Relaxed surfaces of Cu2HgSiSe3S (Cm)

Miller indices refer to the conventional cell with roughly a = 8.1 Å, b = 8.1 Å, c = 6.7 Å, beta = 126.4°. A slab's termination, or an adsorbate's site, needn't be the most stable one. Unless it was free, the lattice is the bulk crystal's, which may come from another functional.

A (130) slab (10 Cu, 5 Hg, 5 S, 15 Se and 5 Si atoms), relaxed in r2SCAN+rVV10 with the first 16 atoms held:
40
Lattice="6.6322 0 0 0.4995 10.4272 0 0 0 26.8479" pbc="T T F"
S 1.271 5.034 11.266
Si 5.833 4.497 11.49
Se 7.003 9.079 12.006
Cu 4.741 8.27 12.22
Se 5.901 2.375 12.374
Hg 3.392 1.531 12.726
Se 4.625 5.938 12.809
Cu 2.364 5.217 13.233
S 3.648 9.538 13.734
Si 1.578 9.001 13.958
Se 2.248 3.156 14.474
Cu 6.619 2.347 14.687
Se 1.646 6.879 14.842
Hg 5.77 6.035 15.194
Se 6.503 0.015 15.277
Cu 4.741 9.721 15.701
Se 2.88 10.246 6.991
Se 6.924 7.429 7.628
Hg 1.42 4.616 7.827
Cu 0.822 9.746 7.886
S 5.41 0.568 8.806
Cu 5.204 6.752 8.921
Si 3.902 10.3 8.956
Se 4.818 4.467 9.444
Cu 2.639 3.722 10.016
Se 3.81 8.245 10.046
Hg 1.232 7.432 10.065
Se 2.239 1.392 10.325
Cu 6.571 0.751 10.703
S 5.528 3.593 16.187
Si 3.421 3.109 16.462
Se 4.627 7.671 16.978
Cu 2.221 6.693 17.293
Hg 1.97 10.198 17.328
Se 3.695 1.008 17.406
Cu 6.718 4.656 17.814
Se 2.428 4.421 18.005
Si 6.302 7.007 18.399
S 1.362 8.205 18.772
Se 5.767 5.5 19.839

A (130) slab (10 Cu, 5 Hg, 5 S, 15 Se and 5 Si atoms), relaxed in r2SCAN+rVV10 with the first 16 atoms held:
40
Lattice="6.6322 0 0 0.4995 10.4272 0 0 0 26.8479" pbc="T T F"
S 1.271 5.034 11.266
Si 5.833 4.497 11.49
Se 7.003 9.079 12.006
Cu 4.741 8.27 12.22
Se 5.901 2.375 12.374
Hg 3.392 1.531 12.726
Se 4.625 5.938 12.809
Cu 2.364 5.217 13.233
S 3.648 9.538 13.734
Si 1.578 9.001 13.958
Se 2.248 3.156 14.474
Cu 6.619 2.347 14.687
Se 1.646 6.879 14.842
Hg 5.77 6.035 15.194
Se 6.503 0.015 15.277
Cu 4.741 9.721 15.701
Se 2.861 10.249 7
Se 6.892 7.437 7.63
Hg 1.421 4.54 7.787
Cu 0.799 9.739 7.89
S 5.398 0.582 8.808
Cu 5.184 6.739 8.937
Si 3.892 10.309 8.959
Se 4.814 4.456 9.451
Cu 2.628 3.722 10.013
Hg 1.228 7.42 10.044
Se 3.801 8.253 10.05
Se 2.231 1.395 10.333
Cu 6.565 0.749 10.702
S 5.527 3.593 16.187
Si 3.419 3.108 16.462
Se 4.624 7.671 16.977
Cu 2.222 6.693 17.292
Hg 1.969 10.199 17.327
Se 3.695 1.008 17.408
Cu 6.714 4.654 17.816
Se 2.426 4.421 18.005
Si 6.296 7.01 18.4
S 1.358 8.202 18.771
Se 5.756 5.497 19.834

A (31-2) slab (10 Cu, 5 Hg, 5 S, 15 Se and 5 Si atoms), relaxed in r2SCAN+rVV10 with the first 15 atoms held:
40
Lattice="6.6694 0 0 0.5381 10.428 0 0 0 26.7791" pbc="T T F"
Se 0.568 6.068 11.263
Si 2.8 6.592 11.405
S 1.456 2.016 11.978
Cu 3.57 2.799 12.098
Se 2.699 8.684 12.347
Se 3.949 5.106 12.731
Hg 5.174 9.562 12.681
Cu 6.125 5.935 13.398
Se 4.853 1.56 13.717
Si 0.415 2.084 13.859
S 6.279 7.936 14.432
Cu 1.724 8.719 14.552
Se 0.315 4.176 14.801
Hg 2.789 5.055 15.135
Se 1.564 0.598 15.185
S 5.705 0.771 7.109
Se 1.762 3.68 7.65
Hg 0.4 6.491 7.745
Cu 0.967 1.523 7.82
Se 2.52 0.019 8.717
Si 4.675 0.772 8.897
Cu 3.415 4.461 9
S 3.74 6.614 9.504
Cu 5.795 7.42 9.881
Se 4.731 2.811 10.02
Hg 0.613 3.668 10.008
Se 6.352 9.683 10.296
Cu 1.429 0 10.823
Cu 3.811 1.25 15.892
Se 3.022 7.514 16.163
Si 5.311 7.945 16.358
S 3.844 3.309 16.877
Cu 5.971 4.195 17.062
Hg 6.677 0.927 17.253
Se 5.059 9.978 17.438
Se 6.203 6.478 17.822
Cu 1.88 6.324 17.903
Si 2.46 3.991 18.344
Se 0.538 2.918 18.814
Se 3.069 5.49 19.766

A (11-2) slab (8 Cu, 4 Hg, 4 S, 12 Se and 4 Si atoms), relaxed in r2SCAN+rVV10 with the first 12 atoms held:
32
Lattice="5.6593 0 0 -2.8347 10.0497 0 0 0 25.8972" pbc="T T F"
Hg 1.375 7.439 10.785
Se 2.973 5.361 11.151
Se 2.614 1.629 11.701
Cu 1.325 3.68 11.661
Si -1.496 9.839 12.229
Se -0.2 8.039 12.826
Cu -1.347 5.936 13.072
S 0.115 4.264 13.475
Hg 4.186 2.188 13.786
Se 0.124 0.109 14.151
Se 2.589 6.427 14.702
Cu 1.301 8.478 14.661
S 3.062 4.712 7.446
Se 3.247 0.589 7.667
Cu 1.485 6.019 8.031
Hg 1.665 2.442 8.291
Se -0.372 7.09 8.705
Cu -1.034 9.612 9.099
Si 4.183 5.102 9.187
Cu 4.087 1.056 9.846
Se -0.248 3.239 9.839
S 2.923 9.58 10.489
Si 1.305 4.607 15.228
Se 2.529 2.728 15.793
Cu 1.302 0.67 16.206
S -0.009 9.039 16.426
Cu 4.551 2.977 16.882
Hg -1.576 6.657 16.961
Se 0.239 4.859 17.23
Si 1.714 9.26 17.58
Se -0.186 1.165 18.022
Se 2.483 7.598 18.778

A (111) slab (8 Cu, 4 Hg, 4 S, 12 Se and 4 Si atoms), relaxed in r2SCAN+rVV10 with the first 12 atoms held:
32
Lattice="5.6593 0 0 -2.7615 9.9961 0 0 0 25.8909" pbc="T T F"
S 3.037 9.222 11.106
Cu 1.35 1.113 11.368
Se -0.151 2.957 11.771
Hg 1.424 5.056 12.118
Se -0.148 7.176 12.521
Cu 1.575 8.858 12.787
Se 2.997 0.842 13.104
Si 4.212 2.712 13.651
S 3.013 4.433 14.123
Cu -1.436 6.321 14.385
Se 2.722 8.165 14.788
Hg 1.4 0.268 15.135
Se 0.102 0.617 7.131
S 0.126 4.197 7.82
Si 0.827 2.31 8.316
Se -0.279 7.744 8.664
Hg 1.426 9.64 8.942
Cu 1.072 5.834 8.97
Se 2.674 2.029 9.543
Cu 4.586 3.655 9.64
Se 3.093 5.595 10.104
Si -1.406 7.526 10.633
Se -0.115 2.448 15.506
Cu 1.832 4.015 16.019
Se 0.283 6.055 16.103
Si 1.446 7.971 16.708
Cu 3.714 1.986 16.921
S 0.359 9.802 17.114
Hg 3.99 5.335 17.649
Cu -1.381 8.879 17.905
Se 2.481 3.415 18.219
Se 2.578 7.612 18.638

A (130) slab (10 Cu, 5 Hg, 5 S, 15 Se and 5 Si atoms), relaxed in r2SCAN+rVV10 with the first 13 atoms held:
40
Lattice="6.6322 0 0 0.4995 10.4272 0 0 0 25.9786" pbc="T T F"
Hg 3.392 1.531 10.998
Se 4.625 5.938 11.081
Cu 2.364 5.217 11.505
S 3.648 9.538 12.006
Si 1.578 9.001 12.23
Se 2.248 3.156 12.746
Cu 6.619 2.347 12.959
Se 1.646 6.879 13.114
Se 6.503 0.015 13.549
Hg 5.77 6.035 13.466
Cu 4.741 9.721 13.973
S 5.526 3.615 14.474
Si 3.455 3.078 14.698
S 5.485 0.683 6.926
Se 4.681 4.511 7.718
Si 4.401 10.399 7.949
Se 4.186 8.15 7.962
Se 2.138 1.253 8.597
Cu 2.756 3.519 8.629
Cu 6.262 0.616 9.012
Hg 1.97 7.337 9.04
S 1.258 4.944 9.51
Si 5.73 4.485 9.638
Se 6.979 9.003 10.287
Cu 4.62 8.247 10.376
Se 5.894 2.389 10.665
Se 4.693 7.652 15.286
Cu 2.442 6.821 15.438
Se 3.357 0.945 15.523
Se 2.157 4.474 16.031
Hg 0.658 0.639 16.087
Cu 6.461 3.617 16.527
S 1.236 8.329 16.615
Si 5.924 7.73 17.27
Cu 4.735 0.695 17.4
Hg 4.116 4.797 17.536
Cu 2.938 8.529 17.863
Se 6.534 1.943 18.153
Se 6.283 5.694 18.289
Se 4.928 9.135 18.738

A (42-3) slab (14 Cu, 7 Hg, 7 S, 21 Se and 7 Si atoms), relaxed in r2SCAN+rVV10 with the first 24 atoms held:
56
Lattice="6.6694 0 0 2.9228 15.136 0 0 0 27.4201" pbc="T T F"
Se 6.334 8.889 11.696
Se 5.084 12.482 11.897
S 1.456 1.117 12.142
Se 7.238 5.231 12.093
Si 2.8 5.725 12.318
Cu 3.57 1.869 12.388
Hg 7.558 13.295 12.369
Cu 8.51 9.599 12.488
Se 3.949 4.043 13.386
Se 2.699 7.636 13.587
Se 4.853 0.385 13.784
S 8.664 11.407 13.833
Si 0.415 0.879 14.009
Hg 5.174 8.449 14.059
Cu 4.108 12.159 14.078
Cu 6.125 4.754 14.179
Se 4.487 14.333 15.077
Se 6.984 2.79 15.278
S 6.279 6.561 15.523
Se 5.391 10.675 15.475
Si 7.623 11.169 15.7
Hg 2.789 3.603 15.75
Cu 1.724 7.313 15.769
Cu 6.663 15.044 15.87
S 5.62 0.714 7.042
Cu 0.722 1.75 7.781
Se 1.771 3.75 8.001
Hg 5.571 12.885 8.477
Se 2.422 0.185 8.633
Hg 7.192 6.622 8.703
S 6.204 10.641 8.841
Si 4.765 0.495 8.888
Cu 3.422 4.003 9.573
Cu 8.138 11.537 9.654
Se 8.719 13.799 9.982
Hg 0.689 3.189 10.342
Se 2.945 9.822 10.296
Se 4.791 2.267 10.355
S 3.723 6.044 10.442
Si 5.044 10.496 10.691
Cu 4.281 14.457 10.731
Cu 5.779 6.724 10.919
Se 1.883 9.476 16.906
Cu 4.207 9.42 17.117
Se 7.391 13.021 17.065
S 3.881 1.66 17.234
Se 3.038 5.862 17.152
Hg 2.921 14.337 17.177
Cu 6.022 2.483 17.546
Si 5.331 6.336 17.466
Se 6.217 4.602 18.639
Se 5.431 8.224 18.636
Cu 1.888 4.461 18.714
Si 2.465 2.08 18.764
Se 0.565 0.903 19.045
Se 3.069 3.331 20.412

A (100) slab (8 Cu, 4 Hg, 4 S, 12 Se and 4 Si atoms), relaxed in r2SCAN+rVV10 with the first 11 atoms held:
32
Lattice="6.6322 0 0 0 8.0207 0 0 0 26.887" pbc="T T F"
Cu 4.242 2.125 11.107
Si 1.078 4.01 11.101
Cu 4.242 5.896 11.107
Se 1.146 4.01 13.4
Se 4.126 1.772 13.487
Se 4.126 6.249 13.487
S 0.771 0 13.728
Si 5.333 0 14.31
Cu 1.864 1.886 14.316
Hg 5.27 4.01 14.315
Cu 1.864 6.135 14.316
Se 2.377 1.716 6.933
Se 2.377 6.304 6.933
S 5.531 0 7.133
Si 3.571 0 7.932
Hg 2.902 4.01 7.954
Cu 0.353 1.367 8.106
Cu 0.353 6.654 8.106
Se 3.531 0 10.226
Se 6.49 2.261 10.236
Se 6.49 5.759 10.236
S 3.15 4.01 10.536
Hg 0.998 0 11.104
Se 5.346 0 16.618
Se 1.761 2.313 16.695
Se 1.761 5.707 16.695
S 4.94 4.01 16.94
Cu 6.098 2.184 16.992
Cu 6.098 5.837 16.992
Hg 2.694 0 17.092
Si 2.957 4.01 17.858
Se 2.909 4.01 19.949

A (11-1) slab (6 Cu, 3 Hg, 3 S, 9 Se and 3 Si atoms), relaxed in r2SCAN+rVV10 with the first 8 atoms held:
24
Lattice="5.6593 0 0 -2.8103 6.0484 0 0 0 28.3378" pbc="T T F"
S 0.115 1.659 12.056
Cu -1.347 3.311 12.536
Se -0.2 5.259 13.365
Si 1.314 1.069 13.74
Se 2.589 2.928 14.195
Cu 1.301 4.729 15.177
Se 0.099 0.393 15.568
Hg 4.161 2.379 16.282
S 2.774 4.965 7.206
Cu 4.596 0.609 8.159
Se -0.13 2.765 8.197
Si -1.574 4.45 8.714
Se 2.503 0.35 9.246
Cu 1.179 2.213 10.098
Se 2.957 3.767 10.645
Hg 1.323 5.754 11.217
S 0.092 4.319 17.019
Cu -1.487 5.857 17.597
Se 2.506 1.815 18.238
Si 1.228 3.725 18.793
Se 2.662 5.405 19.366
Cu 4.376 1.439 19.675
Se -0.064 3.203 20.535
Hg 2.567 0.795 21.597

A (11-1) slab (6 Cu, 3 Hg, 3 S, 9 Se and 3 Si atoms), relaxed in r2SCAN+rVV10 with the first 8 atoms held:
24
Lattice="5.6593 0 0 -2.8103 6.0484 0 0 0 28.3378" pbc="T T F"
S 0.115 1.659 12.056
Cu -1.347 3.311 12.536
Se -0.2 5.259 13.365
Si 1.314 1.069 13.74
Se 2.589 2.928 14.195
Cu 1.301 4.729 15.177
Se 0.099 0.393 15.568
Hg 4.161 2.379 16.282
S 2.762 4.957 7.214
Cu 4.601 0.617 8.152
Se -0.135 2.775 8.2
Si -1.579 4.456 8.72
Se 2.499 0.36 9.233
Cu 1.178 2.218 10.098
Se 2.955 3.776 10.649
Hg 1.309 5.762 11.202
S 0.098 4.315 17.044
Cu -1.473 5.857 17.581
Se 2.511 1.828 18.231
Si 1.241 3.706 18.798
Se 2.668 5.409 19.358
Cu 4.329 1.414 19.69
Se 0.087 3.028 20.603
Hg 2.481 0.039 21.11

A (10-1) slab (8 Cu, 4 Hg, 4 S, 12 Se and 4 Si atoms), relaxed in r2SCAN+rVV10 with the first 10 atoms held:
32
Lattice="6.6859 0 0 0 8.0207 0 0 0 26.7659" pbc="T T F"
Si 1.527 4.01 12.403
Hg 1.514 0 12.465
Cu 4.833 1.886 12.551
Cu 4.833 6.135 12.551
Se 3.752 4.01 12.983
Se 0.398 2.239 13.331
Se 0.398 5.782 13.331
S 3.961 0 13.435
Si 3.938 0 15.586
Hg 3.926 4.01 15.648
S 5.607 0 6.937
Si 5.752 0 8.887
Se 1.254 0 9.729
Hg 5.601 4.01 9.745
Cu 2.376 2.015 9.878
Cu 2.376 6.006 9.878
Se 4.668 1.696 10.145
Se 4.668 6.325 10.145
S 1.516 4.01 10.249
Cu 0.529 2.128 15.735
Cu 0.529 5.893 15.735
Se 6.155 0 16.152
Se 2.776 1.76 16.514
Se 2.776 6.26 16.514
S 6.394 4.01 16.63
Cu 3.356 2.597 18.621
Cu 3.356 5.424 18.621
Hg 5.87 0 18.796
Si 6.483 4.01 18.787
Se 1.858 4.01 19.713
Se 5.343 2.286 19.829
Se 5.343 5.734 19.829

A (110) slab (16 Cu, 8 Hg, 8 S, 24 Se and 8 Si atoms), relaxed in r2SCAN+rVV10 with the first 22 atoms held:
64
Lattice="6.6322 0 0 -1.8777 10.2717 0 0 0 34.1824" pbc="T T F"
S 3.148 1.486 14.127
S -1.107 6.622 14.127
Si 1.078 1.122 14.582
Si 3.455 6.258 14.582
Se -0.129 3.02 15.046
Se 2.248 8.156 15.046
Cu 4.242 2.591 15.765
Cu -0.013 7.727 15.765
Se 3.523 4.822 16.377
Se -0.732 9.958 16.377
Hg 1.015 4.251 17.091
Hg 3.392 9.387 17.091
Se 4.126 1.38 17.843
Se -0.129 6.516 17.843
Cu 1.864 0.773 18.419
Cu 4.242 5.909 18.419
S 0.771 2.613 19.138
S 3.148 7.749 19.138
Si 5.333 2.25 19.593
Si 1.078 7.385 19.593
Se 4.126 4.147 20.057
Se -0.129 9.283 20.057
Se 4.653 4.55 7.715
Se 0.583 9.288 7.674
Hg 5.315 2.227 8.108
Cu -1.367 8.866 8.849
Cu 2.65 3.945 8.917
S 1.225 5.646 8.959
S 5.551 0.129 9.172
Si 1.479 10.097 9.499
Si -0.726 5.212 9.594
Se 2.271 1.862 9.976
Se 4.581 7.02 10.102
Cu -0.004 1.466 10.718
Cu 2.265 6.574 10.713
Se 5.883 3.694 11.339
Se 1.631 8.814 11.404
Hg 3.336 3.102 12.069
Hg -0.864 8.265 12.124
Se 6.502 0.272 12.826
Se 2.248 5.389 12.823
Cu -0.013 4.774 13.401
Cu 2.372 9.924 13.419
Cu 1.855 3.725 20.784
Cu 4.246 8.852 20.772
Se 5.409 0.807 21.377
Se 1.148 5.958 21.398
Hg 2.881 0.303 22.079
Hg 5.279 5.399 22.093
Se 4.043 7.607 22.801
Se 1.757 2.563 22.909
Cu 6.153 1.803 23.481
Cu 1.822 6.941 23.557
S 5.087 3.707 24.104
S 0.661 8.842 24.053
Si 2.993 3.574 24.61
Si -1.367 8.277 24.635
Se 3.914 10.209 25.027
Cu -0.391 5.274 25.161
Cu 3.416 0.125 25.327
Se 1.945 5.403 25.366
Hg 0.939 1.241 26.099
Se 5.266 7.033 26.412
Se 3.187 2.166 26.512
